Relaxed structures from a DFT study of these cases:
- tricarbonyl(trimethylenemethane)ruthenium adsorbed on a full inhibitor layer of 1-hexyne (bound by BuCCH → C6H9* + ½ H2; 6.1 per nm²) on bare Cu(111)
- the reaction Ru(tmm)(CO)3 → Ru(tmm)(CO)2* + CO* (Ru(tmm)(CO)3 = tricarbonyl(trimethylenemethane)ruthenium) at a full inhibitor layer of 1-hexyne (bound by BuCCH → C6H9* + ½ H2; 6.1 per nm²) on bare Cu(111)
- the reaction Ru(tmm)(CO)3 → Ru(CO)3* + tmm* (Ru(tmm)(CO)3 = tricarbonyl(trimethylenemethane)ruthenium) at a full inhibitor layer of 1-hexyne (bound by BuCCH → C6H9* + ½ H2; 6.1 per nm²) on bare Cu(111)
- tricarbonyl(trimethylenemethane)ruthenium adsorbed on a full inhibitor layer of 1-hexyne (bound by BuCCH → C6H9* + ½ H2; 6.1 per nm²), less one molecule per cell, on bare Cu(111)
- the reaction Ru(tmm)(CO)3 → Ru(tmm)(CO)2* + CO* (Ru(tmm)(CO)3 = tricarbonyl(trimethylenemethane)ruthenium) at a full inhibitor layer of 1-hexyne (bound by BuCCH → C6H9* + ½ H2; 6.1 per nm²), less one molecule per cell, on bare Cu(111)

They can include metastable forms and reference structures, such as a clean host or a free molecule. Learned potentials proposed many of the starting structures, and made any amorphous part.

A slab (C48Cu108H72), relaxed in r2SCAN+rVV10 with the first 54 atoms held:
228
Lattice="13.0813 0 0 -6.5407 11.3288 0 0 0 27.5" pbc="T T F"
Cu 2.907 0 6
Cu 7.267 0 6
Cu 11.628 0 6
Cu 0.727 1.259 6
Cu 5.087 1.259 6
Cu 9.448 1.259 6
Cu -1.454 2.518 6
Cu 2.907 2.518 6
Cu 7.267 2.518 6
Cu 0.727 3.776 6
Cu 5.087 3.776 6
Cu 9.448 3.776 6
Cu -1.454 5.035 6
Cu 2.907 5.035 6
Cu 7.267 5.035 6
Cu -3.634 6.294 6
Cu 0.727 6.294 6
Cu 5.087 6.294 6
Cu -1.454 7.553 6
Cu 2.907 7.553 6
Cu 7.267 7.553 6
Cu -3.634 8.811 6
Cu 0.727 8.811 6
Cu 5.087 8.811 6
Cu -5.814 10.07 6
Cu -1.453 10.07 6
Cu 2.907 10.07 6
Cu 1.454 0 8.055
Cu 5.814 0 8.055
Cu 10.174 0 8.055
Cu -0.727 1.259 8.055
Cu 3.634 1.259 8.055
Cu 7.994 1.259 8.055
Cu 1.454 2.518 8.055
Cu 5.814 2.518 8.055
Cu 10.174 2.518 8.055
Cu -0.727 3.776 8.055
Cu 3.634 3.776 8.055
Cu 7.994 3.776 8.055
Cu -2.907 5.035 8.055
Cu 1.454 5.035 8.055
Cu 5.814 5.035 8.055
Cu -0.727 6.294 8.055
Cu 3.634 6.294 8.055
Cu 7.994 6.294 8.055
Cu -2.907 7.553 8.055
Cu 1.454 7.553 8.055
Cu 5.814 7.553 8.055
Cu -5.087 8.811 8.055
Cu -0.727 8.811 8.055
Cu 3.634 8.811 8.055
Cu -2.907 10.07 8.055
Cu 1.454 10.07 8.055
Cu 5.814 10.07 8.055
Cu 2.179 1.246 10.081
Cu 6.503 1.255 10.107
Cu 10.893 1.257 10.065
Cu 0 2.524 10.092
Cu 4.361 2.507 10.147
Cu 8.701 2.512 10.097
Cu 2.162 3.753 10.122
Cu 6.546 3.766 10.13
Cu 10.889 3.773 10.107
Cu -0.009 5.038 10.08
Cu 4.355 5.023 10.071
Cu 8.682 5.018 10.105
Cu -2.187 6.272 10.125
Cu 2.165 6.31 10.101
Cu -0.012 7.544 10.115
Cu 4.342 7.532 10.126
Cu 8.718 7.537 10.12
Cu -2.213 8.804 10.096
Cu 2.168 8.818 10.079
Cu 6.531 8.793 10.064
Cu -4.352 10.06 10.14
Cu -0.007 10.058 10.126
Cu 4.342 10.071 10.089
Cu -2.176 11.316 10.117
Cu 2.16 11.312 10.103
Cu 6.549 11.294 10.099
Cu 6.542 6.272 10.153
Cu 11.634 0.024 12.115
Cu 0.699 1.26 12.081
Cu 9.496 1.251 12.094
Cu 7.295 2.481 12.143
Cu 11.622 2.47 12.115
Cu 5.099 3.777 12.14
Cu 2.902 5.06 12.06
Cu 9.426 6.249 12.133
Cu 0.74 6.298 12.149
Cu -1.478 7.507 12.142
Cu 7.232 7.57 12.137
Cu 5.084 8.857 12.077
Cu -1.436 10.032 12.14
Cu -3.637 11.317 12.149
Cu 2.863 2.603 12.171
Cu 0.687 3.744 12.197
Cu 9.469 3.716 12.155
Cu -1.441 4.979 12.171
Cu 5.035 6.377 12.172
Cu 2.889 7.57 12.187
Cu 0.746 8.787 12.166
Cu 2.946 10.126 12.166
Cu 7.236 10.12 12.187
Cu 0.732 11.313 12.155
Cu 5.075 1.225 12.299
Cu -3.645 8.792 12.267
Cu 7.264 5.012 12.391
C 6.815 1.118 13.629
C 3.416 1.206 13.573
C 0.078 4.968 13.589
C 5.547 4.979 13.602
C 8.81 4.99 13.629
C -1.891 8.649 13.61
C 2.218 8.78 13.586
C 7.687 8.919 13.61
C 3.004 2.082 14.367
C 5.103 5.836 14.398
C 0.236 5.814 14.491
C 2.436 9.594 14.502
C 6.744 1.842 14.633
C 9.524 4.865 14.637
C -1.995 9.411 14.584
C 7.876 8.336 14.686
H 4.702 10.747 14.651
H 8.747 0.158 15.275
H -0.026 1.025 15.304
H 10.619 1.641 15.44
H 1.547 3.179 15.38
H 3.604 6.899 15.391
H 1.068 7.477 15.438
H 5.182 7.646 15.433
C 2.598 2.887 15.504
H 3.163 3.83 15.495
C 4.674 6.672 15.505
C 2.738 10.56 15.535
H -1.852 4.122 15.567
C 0.327 6.692 15.637
C 4.248 10.855 15.645
H -1.754 11.212 15.597
H 7.18 3.557 15.735
H -0.628 7.225 15.737
C -2.235 10.237 15.746
C 6.545 2.663 15.806
H 5.512 3.037 15.785
C -2.702 4.777 15.801
H -3.314 10.442 15.801
H 7.784 6.66 15.912
C 8.212 7.672 15.921
H -2.265 5.768 15.987
H -3.778 7.533 15.95
C 11.068 0.932 16.15
C -0.521 1.201 16.266
H 4.729 10.108 16.287
H 2.336 10.235 16.505
H -0.319 2.233 16.562
H 2.246 1.198 16.788
C 2.798 2.142 16.831
H 3.855 1.872 16.933
H 9.307 3.275 16.911
H 4.49 5.03 16.889
H 1.695 5.576 16.873
C 0.667 5.949 16.934
C 4.939 6.029 16.872
H -0.06 0.539 17.006
H 0.028 5.065 17.022
H 6.017 5.872 16.998
H -0.653 9.527 17.027
H 6.227 0.993 17.132
H 10.574 1.095 17.118
C 6.8 1.926 17.127
C 9.68 4.29 17.073
H -2.118 8.569 17.112
H 6.67 8.553 17.144
C -1.747 9.598 17.052
H 7.854 1.631 17.186
C 7.758 8.43 17.174
H -4.905 9.441 17.152
H 8.805 4.92 17.271
H 1.298 3.224 17.922
H 3.309 6.963 17.909
C 2.349 2.945 18.042
C 4.391 6.847 18.033
H 4.806 7.861 17.998
H -1.583 3.71 18.055
H 2.905 3.89 18.078
H 1.114 7.722 18.073
H 4.67 0.078 18.206
H 5.384 3.098 18.239
C 0.493 6.822 18.168
H -0.541 7.18 18.206
C 6.427 2.773 18.336
H 7.026 3.691 18.331
C -2.47 4.315 18.277
H -3.288 10.4 18.316
C -2.193 10.365 18.288
H -2.111 5.34 18.431
H 7.739 6.713 18.463
H -3.827 7.588 18.467
C 8.166 7.723 18.458
H 1.968 1.255 19.344
C 2.532 2.192 19.352
H 9.634 2.762 19.42
C 4.694 6.212 19.384
H 3.582 1.942 19.523
C 9.95 3.801 19.545
H 4.268 5.207 19.451
H 1.867 5.754 19.467
C 0.827 6.089 19.459
H 5.771 6.117 19.541
H 0.198 5.202 19.575
H -0.567 9.745 19.579
C -1.661 9.763 19.579
H 5.973 1.156 19.71
C 6.613 2.041 19.657
C 7.726 8.474 19.707
H 6.642 8.605 19.72
H -2.005 8.733 19.706
H -4.901 9.467 19.747
H 7.644 1.703 19.78
H 9.061 4.387 19.795
H 2.187 2.783 20.203
H 4.287 6.801 20.208
H 0.674 6.725 20.334
H 10.628 3.842 20.4
H 6.368 2.68 20.508
H -1.987 10.331 20.453
H 8.009 7.943 20.618

A slab (C55Cu108H78O3Ru), relaxed in r2SCAN+rVV10 with the first 54 atoms held:
245
Lattice="13.0813 0 0 -6.5407 11.3288 0 0 0 30" pbc="T T F"
Cu 2.907 0 6
Cu 7.267 0 6
Cu 11.628 0 6
Cu 0.727 1.259 6
Cu 5.087 1.259 6
Cu 9.448 1.259 6
Cu -1.454 2.518 6
Cu 2.907 2.518 6
Cu 7.267 2.518 6
Cu 0.727 3.776 6
Cu 5.087 3.776 6
Cu 9.448 3.776 6
Cu -1.454 5.035 6
Cu 2.907 5.035 6
Cu 7.267 5.035 6
Cu -3.634 6.294 6
Cu 0.727 6.294 6
Cu 5.087 6.294 6
Cu -1.454 7.553 6
Cu 2.907 7.553 6
Cu 7.267 7.553 6
Cu -3.634 8.811 6
Cu 0.727 8.811 6
Cu 5.087 8.811 6
Cu -5.814 10.07 6
Cu -1.453 10.07 6
Cu 2.907 10.07 6
Cu 1.454 0 8.056
Cu 5.814 0 8.056
Cu 10.174 0 8.056
Cu -0.727 1.259 8.056
Cu 3.634 1.259 8.056
Cu 7.994 1.259 8.056
Cu 1.454 2.518 8.056
Cu 5.814 2.518 8.056
Cu 10.174 2.518 8.056
Cu -0.727 3.776 8.056
Cu 3.634 3.776 8.056
Cu 7.994 3.776 8.056
Cu -2.907 5.035 8.056
Cu 1.454 5.035 8.056
Cu 5.814 5.035 8.056
Cu -0.727 6.294 8.056
Cu 3.634 6.294 8.056
Cu 7.994 6.294 8.056
Cu -2.907 7.553 8.056
Cu 1.454 7.553 8.056
Cu 5.814 7.553 8.056
Cu -5.087 8.811 8.056
Cu -0.727 8.811 8.056
Cu 3.634 8.811 8.056
Cu -2.907 10.07 8.056
Cu 1.454 10.07 8.056
Cu 5.814 10.07 8.056
Cu 13.072 0.009 10.129
Cu 2.174 1.248 10.097
Cu 6.512 1.235 10.123
Cu 10.873 1.258 10.105
Cu -0.015 2.514 10.067
Cu 4.358 2.491 10.13
Cu 2.19 3.754 10.126
Cu 6.537 3.753 10.145
Cu 10.889 3.785 10.083
Cu 0.013 5.003 10.09
Cu 4.374 5.023 10.063
Cu 8.719 4.989 10.081
Cu -2.199 6.304 10.078
Cu 2.19 6.291 10.132
Cu 6.532 6.298 10.104
Cu -0.019 7.52 10.099
Cu 4.38 7.544 10.121
Cu 8.692 7.556 10.093
Cu -2.181 8.781 10.095
Cu 2.189 8.805 10.08
Cu 6.519 8.793 10.141
Cu -0.009 10.045 10.073
Cu -4.362 10.076 10.118
Cu 4.374 10.053 10.129
Cu -2.169 11.306 10.098
Cu 2.204 11.313 10.15
Cu 8.697 2.466 10.159
Cu 11.561 0.054 12.143
Cu -1.462 2.586 12.059
Cu 7.266 5.017 12.132
Cu -1.486 5.064 12.072
Cu 0.8 6.278 12.144
Cu 5.09 6.286 12.131
Cu 9.456 6.277 12.058
Cu -3.635 8.812 12.112
Cu 0.752 8.769 12.05
Cu -1.413 10.031 12.137
Cu -5.814 10.134 12.13
Cu 0.73 11.235 12.095
Cu 0.701 1.29 12.155
Cu 2.901 2.519 12.205
Cu 7.207 2.518 12.236
Cu 9.454 3.717 12.159
Cu 0.734 3.764 12.153
Cu 5.06 3.765 12.163
Cu 2.906 5.012 12.153
Cu 2.919 7.551 12.178
Cu 2.912 10.024 12.208
Cu -3.627 11.317 12.156
Cu 5.123 1.192 12.279
Cu -1.459 7.536 12.297
Cu 7.249 7.558 12.281
Cu 5.091 8.812 12.325
Cu 9.411 1.207 12.372
C -0.705 6.084 13.538
C 8.106 6.109 13.515
C 3.539 1.126 13.597
C 4.258 5.045 13.552
C -2.264 8.856 13.563
C 6.716 8.912 13.619
C 0.551 2.482 13.703
C 3.507 8.726 13.696
C 10.321 3.129 13.98
H -1.691 3.345 14.044
C 10.793 0.667 14.093
H 11.87 0.872 14.079
C 6.949 2.913 14.297
Ru 7.25 0.983 14.369
C 0.227 6.057 14.368
C 10.002 1.803 14.48
H 9.753 3.932 14.453
C 4.796 5.613 14.518
C 8.775 6.241 14.55
C 0.726 10.382 14.454
H 3.991 11.066 14.586
C 3.509 1.753 14.665
C -2.37 9.273 14.722
C 6.852 9.582 14.653
C 0.307 2.706 14.894
O 6.845 3.888 14.933
C 3.382 8.734 14.929
O 0.594 9.296 14.857
H 2.009 6.643 15.246
C 8.973 1.656 15.487
H 1.574 4.986 15.51
C 1.154 5.999 15.476
H 6.502 6.202 15.515
H -2.533 6.445 15.614
H 2.984 3.458 15.707
C 5.418 6.211 15.673
H 5.141 7.269 15.688
C -3.617 6.473 15.794
C 3.534 2.524 15.884
C 6.866 10.313 15.898
H -2.253 10.946 15.884
H -5.395 11.043 15.891
C 6.453 0.979 16.026
H 8.718 2.596 15.972
H -0.854 3.967 16.035
C -2.53 9.893 16.011
H 5.944 10.907 15.959
H 4.569 2.828 16.079
H -3.84 7.503 16.104
H 9.22 0.909 16.226
C -0.144 3.143 16.203
H -3.6 9.902 16.254
C 3.105 8.679 16.356
H 2.18 8.114 16.486
H 2.195 10.586 16.45
H 11.432 1.636 16.59
H 9.466 4.515 16.714
H 0.692 3.576 16.764
C 0.51 6.369 16.822
H 0.274 7.436 16.821
C 9.075 5.515 16.931
H -0.452 5.853 16.915
H 3.882 8.107 16.872
H 1.886 1.694 16.988
H 5.517 4.514 16.988
H 3.978 5.349 17.032
H 7.988 5.408 16.962
C 5.06 5.508 16.99
O 6.094 1.019 17.13
C 2.964 1.811 17.117
C -0.822 2.119 17.116
H 6.103 8.716 17.114
H 7.847 8.773 17.066
C 6.951 9.402 17.132
H -0.693 9.472 17.064
C 2.886 10.016 17.065
H 3.827 10.578 17.118
H 3.375 0.805 17.182
H -1.901 8.207 17.215
C -1.762 9.292 17.198
H -0.11 1.336 17.384
H 2.342 6.527 17.948
H 1.619 4.94 17.968
C 1.382 6.007 18.017
H -2.058 3.571 18.085
C 5.508 6.266 18.23
H 6.584 6.464 18.177
H 3.006 3.605 18.303
H -2.393 5.995 18.271
C 9.592 6 18.279
H 5.034 7.251 18.251
C 3.271 2.55 18.41
C -1.337 2.801 18.377
H -3.78 7.049 18.417
H 1.347 9.286 18.357
C 6.96 10.181 18.438
H -5.313 10.921 18.413
C -2.238 9.89 18.516
C 2.272 9.867 18.453
H 6.03 10.753 18.515
H -2.029 10.963 18.521
H 4.353 2.53 18.578
H -3.328 9.787 18.575
H 1.963 10.859 18.8
H 10.29 1.275 18.88
H -0.51 3.331 18.867
H 3.422 8.193 19.245
H 9.268 4.11 19.298
C 11.097 1.835 19.359
C 9.072 5.173 19.447
C 0.731 6.315 19.356
H 1.461 1.992 19.469
H 5.64 4.542 19.542
C 5.174 5.531 19.52
H -0.229 5.801 19.454
H 0.544 7.384 19.467
C 3.176 9.227 19.497
C 2.545 1.963 19.613
H 7.992 5.292 19.557
H 4.095 5.384 19.618
H 8.029 8.699 19.615
H 4.115 9.78 19.59
H 11.824 1.113 19.739
C -1.605 9.249 19.742
C 7.112 9.294 19.666
H 2.827 0.919 19.773
H -1.786 8.171 19.764
H 6.277 8.597 19.757
H -0.524 9.407 19.751
H 10.676 2.359 20.219
H 1.365 6 20.188
H 9.538 5.472 20.389
H 5.517 6.084 20.398
H 2.775 2.513 20.528
H 2.699 9.214 20.479
H 7.153 9.887 20.582
H -2.007 9.675 20.664
